Relaxed structures from a DFT study of interstitial O at the (113) twin boundary in C54 TiSi2

They can include metastable forms and reference structures, such as a clean host or a free molecule. Learned potentials proposed many of the starting structures, and made any amorphous part.

A periodic cell (OSi96Ti48), relaxed in r2SCAN with the first 20 atoms held:
145
Lattice="9.5151 0 0 3.6002 7.5218 0 0 0 28.5201" pbc="T T T"
Si 4.846 6.03 0.62
Si 9.604 6.03 0.62
Si 2.332 2.714 0.798
Si 7.089 2.714 0.798
Si 7.17 7.119 0.988
Si 11.927 7.119 0.988
Ti 4.736 3.611 1.325
Ti 9.494 3.611 1.325
Ti 1.089 0.76 1.959
Ti 5.847 0.76 1.959
Si 5.851 3.106 26.731
Si 10.609 3.106 26.731
Si 4.641 5.986 26.879
Si 9.398 5.986 26.879
Ti 3.598 1.864 27.319
Ti 8.355 1.864 27.319
Si 1.187 0.91 28.019
Si 5.945 0.91 28.019
Ti 2.397 4.916 28.019
Ti 7.155 4.916 28.019
Si 2.34 4.867 2.128
Si 7.097 4.866 2.128
Si 3.52 1.889 2.755
Si 8.278 1.889 2.753
Si 4.778 5.919 3.009
Si 9.535 5.92 3.008
Si 5.922 3.064 3.503
Si 10.679 3.066 3.5
Ti 7.123 7.048 3.662
Ti 11.88 7.049 3.66
Ti 3.521 4.15 4.294
Ti 8.278 4.153 4.294
Si 1.107 0.711 4.486
Si 5.862 0.71 4.487
Si 5.914 5.307 5.11
Si 10.671 5.309 5.11
Si 3.551 1.801 5.259
Si 8.303 1.804 5.253
Si 3.579 6.413 5.821
Si 8.337 6.414 5.827
Ti 5.907 2.942 6.037
Ti 10.667 2.943 6.032
Ti 2.327 0.036 6.615
Ti 7.084 0.038 6.612
Si 3.501 4.101 6.832
Si 8.266 4.103 6.832
Si 4.679 1.181 7.404
Si 9.44 1.182 7.385
Si 5.942 5.198 7.594
Si 10.703 5.198 7.597
Si 2.368 2.296 8.155
Si 7.132 2.293 8.155
Ti 3.534 6.354 8.357
Ti 8.297 6.353 8.37
Ti 4.723 3.429 8.961
Ti 9.479 3.441 8.974
Si 5.899 7.5 9.16
Si 10.636 7.503 9.153
Si 2.302 4.597 9.775
Si 7.083 4.589 9.759
Si 4.744 1.06 9.923
Si 9.476 1.075 9.866
Si 4.763 5.694 10.459
Si 9.524 5.692 10.492
Ti 2.331 2.243 10.684
Ti 7.08 2.234 10.688
Ti 7.092 6.83 11.326
Ti 11.895 6.803 11.277
Si 4.721 3.447 11.519
Si 9.444 3.417 11.564
Si 1.11 0.439 11.966
Si 5.914 0.418 12.081
Si 7.12 4.429 12.272
Si 2.435 4.382 12.379
Si 8.427 1.487 12.605
Si 3.703 1.569 12.621
Ti 4.65 5.583 12.976
Ti 9.389 5.593 13.099
Ti 10.714 2.549 13.738
Si 11.773 6.653 13.722
Ti 5.991 2.604 13.756
Si 6.268 7.244 13.881
O 8.423 5.897 14.67
Si 3.921 1.482 14.927
Si 8.395 1.598 14.87
Si 10.937 4.746 15.007
Si 5.925 4.866 15.019
Si 1.041 0.459 15.445
Si 6.151 0.537 15.408
Ti 8.432 4.06 15.602
Ti 3.694 3.834 15.7
Ti 7.413 6.713 16.217
Ti 12.032 6.758 16.205
Si 1.372 2.655 16.442
Si 6.082 2.741 16.45
Si 4.879 5.63 17.057
Si 9.785 5.575 17.151
Si 3.604 1.587 17.319
Si 8.378 1.593 17.315
Si 2.49 4.478 17.825
Si 7.267 4.494 17.812
Ti 1.271 0.47 17.99
Ti 6.037 0.471 17.973
Ti 4.869 3.375 18.603
Ti 9.646 3.358 18.604
Si 7.281 6.808 18.795
Si 12.04 6.813 18.782
Si 2.484 2.209 19.434
Si 7.235 2.212 19.418
Si 4.832 5.716 19.567
Si 9.581 5.705 19.594
Si 4.807 1.095 20.133
Si 9.566 1.102 20.141
Ti 7.226 4.569 20.344
Ti 2.47 4.573 20.353
Ti 6.052 7.475 20.922
Ti 10.809 7.475 20.922
Si 4.862 3.408 21.143
Si 9.62 3.41 21.145
Si 3.69 6.33 21.712
Si 8.439 6.327 21.722
Si 2.411 2.304 21.916
Si 7.169 2.308 21.912
Si 5.987 5.212 22.46
Si 10.749 5.212 22.465
Ti 4.812 1.154 22.675
Ti 9.571 1.154 22.676
Ti 3.628 4.071 23.273
Ti 8.385 4.071 23.277
Si 6.056 7.517 23.462
Si 10.813 7.519 23.46
Si 6.024 2.908 24.083
Si 10.781 2.908 24.086
Si 3.593 6.434 24.223
Si 8.351 6.434 24.226
Si 3.572 1.8 24.791
Si 8.329 1.801 24.791
Ti 6.016 5.252 24.991
Ti 10.773 5.253 24.992
Ti 1.215 0.699 25.593
Ti 5.974 0.7 25.593
Si 3.623 4.059 25.839
Si 8.379 4.059 25.839
Si 7.16 7.06 26.386
Si 11.92 7.06 26.382

A slab (OSi96Ti48), relaxed in r2SCAN with the first 20 atoms held:
145
Lattice="9.5151 0 0 3.6002 7.5218 0 0 0 40.75" pbc="T T F"
Si 5.832 3.123 18.405
Si 10.589 3.123 18.405
Si 4.633 6.003 18.535
Si 9.391 6.003 18.535
Ti 3.577 1.875 18.972
Ti 8.335 1.875 18.972
Si 1.158 0.936 19.682
Si 5.915 0.936 19.682
Ti 2.395 4.929 19.682
Ti 7.152 4.929 19.682
Si 4.847 6.037 20.796
Si 9.605 6.037 20.796
Si 2.337 2.722 20.983
Si 7.095 2.722 20.983
Si 7.171 7.128 21.169
Si 11.928 7.128 21.169
Ti 4.743 3.61 21.492
Ti 9.501 3.61 21.492
Ti 1.103 0.764 22.145
Ti 5.861 0.764 22.145
Si 3.615 1.438 6.501
Si 8.37 1.438 6.5
Si 5.987 4.774 6.723
Si 10.744 4.774 6.722
Si 1.204 0.368 7.07
Si 5.962 0.368 7.07
Ti 3.626 3.853 7.303
Ti 8.383 3.853 7.303
Si 5.994 2.652 7.943
Si 10.753 2.652 7.944
Ti 7.216 6.765 7.853
Ti 11.973 6.765 7.853
Si 4.798 5.712 8.592
Si 9.555 5.711 8.592
Si 3.582 1.589 8.893
Si 8.34 1.589 8.893
Si 2.404 4.487 9.41
Si 7.162 4.487 9.41
Ti 1.212 0.487 9.661
Ti 5.969 0.486 9.661
Ti 4.811 3.353 10.213
Ti 9.569 3.353 10.213
Si 7.216 6.82 10.403
Si 11.973 6.82 10.403
Si 2.437 2.23 11.026
Si 7.195 2.23 11.026
Si 4.76 5.723 11.156
Si 9.518 5.723 11.156
Si 4.736 1.112 11.779
Si 9.493 1.112 11.779
Ti 2.406 4.583 11.959
Ti 7.164 4.583 11.959
Ti 5.987 7.487 12.543
Ti 10.745 7.487 12.543
Si 4.802 3.429 12.765
Si 9.56 3.429 12.765
Si 3.64 6.334 13.337
Si 8.398 6.334 13.337
Si 2.361 2.324 13.533
Si 7.118 2.324 13.533
Si 5.945 5.223 14.09
Si 10.703 5.223 14.09
Ti 4.767 1.169 14.315
Ti 9.525 1.169 14.315
Ti 3.588 4.081 14.92
Ti 8.346 4.081 14.92
Si 2.417 0.014 15.095
Si 7.175 0.014 15.095
Si 5.989 2.917 15.717
Si 10.747 2.917 15.717
Si 3.559 6.45 15.858
Si 8.316 6.45 15.858
Si 3.534 1.816 16.439
Si 8.292 1.816 16.439
Ti 5.987 5.264 16.627
Ti 10.744 5.264 16.627
Ti 1.187 0.714 17.243
Ti 5.945 0.714 17.243
Si 3.605 4.074 17.487
Si 8.361 4.074 17.487
Si 7.143 7.067 18.029
Si 11.901 7.067 18.028
Si 2.359 4.872 22.316
Si 7.115 4.874 22.313
Si 8.289 1.901 22.945
Si 3.53 1.903 22.951
Si 4.797 5.927 23.192
Si 9.557 5.929 23.194
Si 5.937 3.078 23.689
Si 10.693 3.078 23.691
Ti 7.148 7.058 23.849
Ti 11.907 7.059 23.852
Ti 3.536 4.167 24.491
Ti 8.295 4.169 24.486
Si 1.138 0.719 24.681
Si 5.89 0.724 24.679
Si 5.935 5.322 25.294
Si 10.69 5.324 25.307
Si 3.592 1.812 25.46
Si 8.343 1.82 25.452
Si 3.603 6.431 26.029
Si 8.362 6.44 26.03
Ti 5.942 2.957 26.235
Ti 10.704 2.957 26.24
Ti 2.358 0.064 26.827
Ti 7.111 0.067 26.814
Si 3.526 4.113 27.03
Si 8.304 4.122 27.018
Si 4.705 1.213 27.647
Si 9.47 1.202 27.604
Si 5.96 5.236 27.766
Si 10.741 5.235 27.796
Si 2.408 2.302 28.394
Si 7.179 2.305 28.363
Ti 3.592 6.369 28.579
Ti 8.348 6.377 28.586
Ti 4.766 3.463 29.144
Ti 9.521 3.471 29.15
Si 7.065 0.007 29.356
Si 5.983 7.503 29.404
Si 2.362 4.584 29.944
Si 7.11 4.601 29.853
Si 9.574 1.115 30.109
Si 4.818 1.08 30.22
Si 4.795 5.707 30.727
Si 9.556 5.738 30.766
Ti 7.155 2.234 30.933
Ti 2.433 2.239 30.954
Ti 11.945 6.853 31.414
Si 4.847 3.39 31.642
Ti 7.137 6.892 31.642
Si 9.541 3.365 31.651
Si 1.112 0.49 32.248
Si 7.297 4.458 32.209
Si 2.357 4.535 32.41
Si 6.064 0.409 32.462
Si 8.421 1.378 33.114
Ti 4.587 5.63 33.254
Ti 9.475 5.375 33.509
Si 3.677 2.934 33.637
Ti 6.228 2.857 33.733
Ti 10.627 2.772 33.781
Si 11.616 6.744 34.021
Si 6.923 5.552 34.168
O 9.89 4.097 34.773

A slab (OSi96Ti48), relaxed in r2SCAN with the first 20 atoms held:
145
Lattice="9.5151 0 0 3.6002 7.5218 0 0 0 40.75" pbc="T T F"
Si 5.832 3.123 18.405
Si 10.589 3.123 18.405
Si 4.633 6.003 18.535
Si 9.391 6.003 18.535
Ti 3.577 1.875 18.972
Ti 8.335 1.875 18.972
Si 1.158 0.936 19.682
Si 5.915 0.936 19.682
Ti 2.395 4.929 19.682
Ti 7.152 4.929 19.682
Si 4.847 6.037 20.796
Si 9.605 6.037 20.796
Si 2.337 2.722 20.983
Si 7.095 2.722 20.983
Si 7.171 7.128 21.169
Si 11.928 7.128 21.169
Ti 4.743 3.61 21.492
Ti 9.501 3.61 21.492
Ti 1.103 0.764 22.145
Ti 5.861 0.764 22.145
O 7.163 5.238 6.311
Si 5.465 5.298 6.361
Si 3.735 1.391 6.495
Si 8.553 1.443 6.511
Si 10.784 4.699 6.854
Si 1.272 0.176 7.011
Si 6.028 0.367 7.094
Ti 3.652 3.806 7.293
Ti 8.3 3.934 7.254
Ti 7.216 6.682 7.802
Ti 11.968 6.763 7.848
Si 1.281 2.543 7.918
Si 5.948 2.642 7.971
Si 4.837 5.631 8.671
Si 9.555 5.689 8.658
Si 3.577 1.581 8.875
Si 8.315 1.598 8.88
Si 2.409 4.505 9.406
Si 7.148 4.467 9.446
Ti 1.204 0.476 9.639
Ti 5.978 0.485 9.666
Ti 9.586 3.345 10.204
Ti 4.799 3.355 10.227
Si 7.222 6.823 10.399
Si 11.977 6.827 10.397
Si 2.444 2.216 11.028
Si 7.192 2.238 11.024
Si 4.759 5.723 11.184
Si 9.523 5.717 11.172
Si 4.731 1.116 11.778
Si 9.504 1.111 11.772
Ti 2.407 4.581 11.958
Ti 7.167 4.585 11.966
Ti 5.991 7.488 12.548
Ti 10.75 7.485 12.541
Si 4.807 3.426 12.776
Si 9.56 3.428 12.757
Si 3.635 6.333 13.345
Si 8.397 6.338 13.34
Si 2.361 2.326 13.536
Si 7.119 2.322 13.536
Si 5.941 5.226 14.094
Si 10.705 5.219 14.09
Ti 4.768 1.168 14.315
Ti 9.523 1.168 14.31
Ti 3.588 4.082 14.924
Ti 8.346 4.081 14.915
Si 2.418 0.015 15.098
Si 7.176 0.012 15.093
Si 5.99 2.917 15.718
Si 10.746 2.916 15.718
Si 8.316 6.449 15.859
Si 3.559 6.451 15.862
Si 3.535 1.816 16.439
Si 8.293 1.814 16.438
Ti 5.987 5.264 16.629
Ti 10.745 5.264 16.626
Ti 1.188 0.714 17.244
Ti 5.945 0.714 17.242
Si 3.604 4.074 17.488
Si 8.363 4.074 17.485
Si 7.143 7.066 18.029
Si 11.901 7.067 18.029
Si 2.359 4.873 22.314
Si 7.117 4.874 22.313
Si 3.53 1.902 22.947
Si 8.288 1.903 22.947
Si 4.797 5.929 23.193
Si 9.555 5.929 23.193
Si 5.938 3.077 23.69
Si 10.696 3.077 23.69
Ti 7.149 7.059 23.85
Ti 11.907 7.059 23.85
Ti 3.537 4.167 24.488
Ti 8.294 4.167 24.488
Si 1.135 0.722 24.682
Si 5.892 0.722 24.682
Si 5.935 5.322 25.295
Si 10.693 5.322 25.295
Si 3.59 1.814 25.456
Si 8.347 1.814 25.456
Si 3.602 6.434 26.025
Si 8.359 6.434 26.025
Ti 5.945 2.955 26.239
Ti 10.702 2.955 26.239
Ti 2.353 0.064 26.827
Ti 7.111 0.064 26.827
Si 3.537 4.113 27.024
Si 8.295 4.113 27.024
Si 4.708 1.211 27.621
Si 9.466 1.211 27.621
Si 5.956 5.232 27.771
Si 10.713 5.232 27.771
Si 2.408 2.306 28.387
Si 7.166 2.306 28.387
Ti 3.584 6.381 28.567
Ti 8.341 6.381 28.567
Ti 4.761 3.463 29.155
Ti 9.518 3.463 29.155
Si 5.946 7.505 29.391
Si 10.704 7.505 29.391
Si 2.343 4.604 29.873
Si 7.1 4.604 29.873
Si 4.792 1.081 30.145
Si 9.55 1.081 30.145
Si 4.756 5.742 30.723
Si 9.514 5.742 30.723
Ti 2.425 2.244 30.959
Ti 7.182 2.244 30.959
Ti 7.084 6.909 31.614
Ti 11.841 6.909 31.614
Si 4.835 3.434 31.696
Si 9.592 3.434 31.695
Si 2.54 4.461 32.239
Si 7.297 4.461 32.239
Si 1.028 0.502 32.331
Si 5.785 0.502 32.331
Si 3.874 1.882 33.248
Si 8.631 1.882 33.248
Ti 4.719 5.645 33.245
Ti 9.476 5.645 33.245
Ti 1.47 2.779 33.714
Ti 6.228 2.779 33.714
Si 7.046 5.504 34.254
Si 11.804 5.504 34.254

A slab (OSi96Ti48), relaxed in r2SCAN with the first 20 atoms held:
145
Lattice="9.5151 0 0 3.6002 7.5218 0 0 0 40.75" pbc="T T F"
Si 5.832 3.123 18.405
Si 10.589 3.123 18.405
Si 4.633 6.003 18.535
Si 9.391 6.003 18.535
Ti 3.577 1.875 18.972
Ti 8.335 1.875 18.972
Si 1.158 0.936 19.682
Si 5.915 0.936 19.682
Ti 2.395 4.929 19.682
Ti 7.152 4.929 19.682
Si 4.847 6.037 20.796
Si 9.605 6.037 20.796
Si 2.337 2.722 20.983
Si 7.095 2.722 20.983
Si 7.171 7.128 21.169
Si 11.928 7.128 21.169
Ti 4.743 3.61 21.492
Ti 9.501 3.61 21.492
Ti 1.103 0.764 22.145
Ti 5.861 0.764 22.145
Si 3.617 1.437 6.501
Si 8.377 1.437 6.5
Si 5.986 4.774 6.722
Si 10.744 4.774 6.722
Si 1.206 0.368 7.07
Si 5.963 0.368 7.07
Ti 3.626 3.853 7.303
Ti 8.383 3.853 7.303
Si 5.994 2.652 7.944
Si 10.752 2.652 7.943
Ti 7.216 6.765 7.853
Ti 11.974 6.765 7.853
Si 4.798 5.711 8.592
Si 9.555 5.711 8.592
Si 3.583 1.588 8.893
Si 8.34 1.589 8.893
Si 2.404 4.486 9.41
Si 7.162 4.486 9.41
Ti 1.212 0.486 9.661
Ti 5.97 0.486 9.661
Ti 4.811 3.352 10.214
Ti 9.569 3.352 10.214
Si 7.216 6.82 10.403
Si 11.974 6.82 10.403
Si 2.437 2.229 11.026
Si 7.195 2.229 11.026
Si 4.76 5.723 11.156
Si 9.518 5.723 11.156
Si 4.736 1.111 11.779
Si 9.494 1.111 11.779
Ti 2.406 4.582 11.959
Ti 7.164 4.582 11.959
Ti 5.987 7.486 12.543
Ti 10.745 7.486 12.543
Si 4.802 3.428 12.765
Si 9.56 3.428 12.765
Si 3.64 6.334 13.337
Si 8.398 6.334 13.337
Si 2.361 2.324 13.533
Si 7.118 2.324 13.533
Si 5.945 5.222 14.09
Si 10.703 5.222 14.09
Ti 4.767 1.169 14.316
Ti 9.525 1.169 14.316
Ti 3.588 4.081 14.92
Ti 8.345 4.081 14.92
Si 2.417 0.013 15.095
Si 7.175 0.014 15.095
Si 5.989 2.917 15.717
Si 10.746 2.917 15.717
Si 3.559 6.45 15.858
Si 8.316 6.45 15.858
Si 3.535 1.815 16.439
Si 8.292 1.815 16.439
Ti 5.987 5.264 16.627
Ti 10.744 5.264 16.627
Ti 1.187 0.714 17.243
Ti 5.945 0.714 17.243
Si 3.605 4.074 17.487
Si 8.362 4.074 17.487
Si 7.144 7.066 18.029
Si 11.901 7.067 18.028
Si 2.36 4.873 22.314
Si 7.117 4.874 22.313
Si 3.53 1.903 22.947
Si 8.288 1.903 22.947
Si 4.796 5.929 23.192
Si 9.554 5.929 23.192
Si 5.938 3.077 23.689
Si 10.696 3.076 23.692
Ti 7.149 7.059 23.85
Ti 11.906 7.059 23.85
Ti 3.537 4.166 24.489
Ti 8.294 4.167 24.486
Si 1.136 0.721 24.683
Si 5.892 0.723 24.681
Si 5.936 5.322 25.293
Si 10.693 5.32 25.294
Si 3.59 1.812 25.457
Si 8.348 1.815 25.455
Si 3.603 6.433 26.025
Si 8.358 6.435 26.024
Ti 5.943 2.955 26.236
Ti 10.703 2.955 26.242
Ti 2.353 0.064 26.831
Ti 7.11 0.063 26.824
Si 3.537 4.113 27.026
Si 8.295 4.116 27.019
Si 4.709 1.211 27.624
Si 9.468 1.209 27.621
Si 5.951 5.233 27.767
Si 10.715 5.232 27.77
Si 2.412 2.305 28.394
Si 7.171 2.306 28.374
Ti 3.584 6.38 28.569
Ti 8.342 6.379 28.565
Ti 9.515 3.462 29.15
Ti 4.765 3.46 29.155
Si 5.946 7.502 29.4
Si 10.708 7.517 29.382
Si 2.343 4.6 29.873
Si 7.093 4.601 29.862
Si 9.553 1.077 30.146
Si 4.795 1.077 30.157
Si 4.753 5.75 30.723
Si 9.522 5.753 30.717
Ti 7.191 2.238 30.94
Ti 2.42 2.235 30.973
Ti 7.065 6.914 31.64
Ti 11.825 6.923 31.614
Si 4.838 3.43 31.684
Si 9.614 3.421 31.681
Si 7.394 4.444 32.201
Si 2.55 4.47 32.239
Si 0.979 0.505 32.358
Si 5.793 0.514 32.351
Ti 9.532 5.636 33.247
Si 3.874 1.873 33.251
Si 8.559 1.988 33.268
Ti 4.735 5.568 33.275
Ti 1.467 2.778 33.712
Ti 6.142 2.995 33.786
Si 11.817 5.545 34.241
Si 7.171 5.679 34.187
O 5.838 4.707 34.754
